Relaxed structures: Ba2HgO3

In Ba2HgO3, every Ba atom was replaced by Ca or Sr. Each began in the structure of Ba2HgO3, and the atoms and the lattice relaxed within its symmetry.

Ba2HgO3 (R-3m), relaxed in r2SCAN (VASP):
{"group": "R-3m", "cell": {"a": 4.026, "c": 29.172}, "sites": [["Ba", "6c", 0, 0, 0.2206], ["Hg", "3a", 0, 0, 0], ["O", "3b", 0, 0, 0.5], ["O", "6c", 0, 0, 0.0679]]}

Ba2HgO3 (R-3m), relaxed in PBEsol (VASP):
{"group": "R-3m", "cell": {"a": 3.993, "c": 28.881}, "sites": [["Ba", "6c", 0, 0, 0.2205], ["Hg", "3a", 0, 0, 0], ["O", "3b", 0, 0, 0.5], ["O", "6c", 0, 0, 0.0684]]}

Ba2HgO3 (R-3m), relaxed in WC (SIESTA):
{"group": "R-3m", "cell": {"a": 3.993, "c": 28.882}, "sites": [["Ba", "6c", 0, 0, 0.221], ["Hg", "3a", 0, 0, 0], ["O", "3b", 0, 0, 0.5], ["O", "6c", 0, 0, 0.068]]}

Ca2HgO3 (R-3m), relaxed in r2SCAN (VASP):
{"group": "R-3m", "cell": {"a": 3.501, "c": 27.203}, "sites": [["Ca", "6c", 0, 0, 0.2172], ["Hg", "3a", 0, 0, 0], ["O", "3b", 0, 0, 0.5], ["O", "6c", 0, 0, 0.0729]]}

Ca2HgO3 (R-3m), relaxed in PBEsol (VASP):
{"group": "R-3m", "cell": {"a": 3.481, "c": 27.003}, "sites": [["Ca", "6c", 0, 0, 0.2173], ["Hg", "3a", 0, 0, 0], ["O", "3b", 0, 0, 0.5], ["O", "6c", 0, 0, 0.0732]]}

Ca2HgO3 (R-3m), relaxed in WC (SIESTA):
{"group": "R-3m", "cell": {"a": 3.476, "c": 26.859}, "sites": [["Ca", "6c", 0, 0, 0.2176], ["Hg", "3a", 0, 0, 0], ["O", "3b", 0, 0, 0.5], ["O", "6c", 0, 0, 0.0733]]}

Sr2HgO3 (R-3m), relaxed in r2SCAN (VASP) (doubtful: two programs disagree under PBEsol):
{"group": "R-3m", "cell": {"a": 3.753, "c": 28.201}, "sites": [["Hg", "3a", 0, 0, 0], ["O", "3b", 0, 0, 0.5], ["O", "6c", 0, 0, 0.0703], ["Sr", "6c", 0, 0, 0.219]]}

Sr2HgO3 (R-3m), relaxed in PBEsol (VASP) (doubtful: two programs disagree under PBEsol):
{"group": "R-3m", "cell": {"a": 3.732, "c": 27.986}, "sites": [["Hg", "3a", 0, 0, 0], ["O", "3b", 0, 0, 0.5], ["O", "6c", 0, 0, 0.0706], ["Sr", "6c", 0, 0, 0.219]]}

Sr2HgO3 (R-3m), relaxed in WC (SIESTA):
{"group": "R-3m", "cell": {"a": 3.724, "c": 27.88}, "sites": [["Hg", "3a", 0, 0, 0], ["O", "3b", 0, 0, 0.5], ["O", "6c", 0, 0, 0.0705], ["Sr", "6c", 0, 0, 0.2193]]}

Sr2HgO3 (R-3m), held on the lattice of Ba2HgO3, relaxed in r2SCAN (VASP):
{"group": "R-3m", "cell": {"a": 4.026, "c": 29.173}, "sites": [["Hg", "3a", 0, 0, 0], ["O", "3b", 0, 0, 0.5], ["O", "6c", 0, 0, 0.0693], ["Sr", "6c", 0, 0, 0.2201]]}

Sr2HgO3 (R-3m), held on the lattice of Ba2HgO3, relaxed in PBEsol (VASP):
{"group": "R-3m", "cell": {"a": 3.993, "c": 28.881}, "sites": [["Hg", "3a", 0, 0, 0], ["O", "3b", 0, 0, 0.5], ["O", "6c", 0, 0, 0.0697], ["Sr", "6c", 0, 0, 0.2201]]}

Sr2HgO3 (R-3m), held on the lattice of Ba2HgO3, relaxed in WC (SIESTA):
{"group": "R-3m", "cell": {"a": 3.993, "c": 28.881}, "sites": [["Hg", "3a", 0, 0, 0], ["O", "3b", 0, 0, 0.5], ["O", "6c", 0, 0, 0.0695], ["Sr", "6c", 0, 0, 0.2204]]}
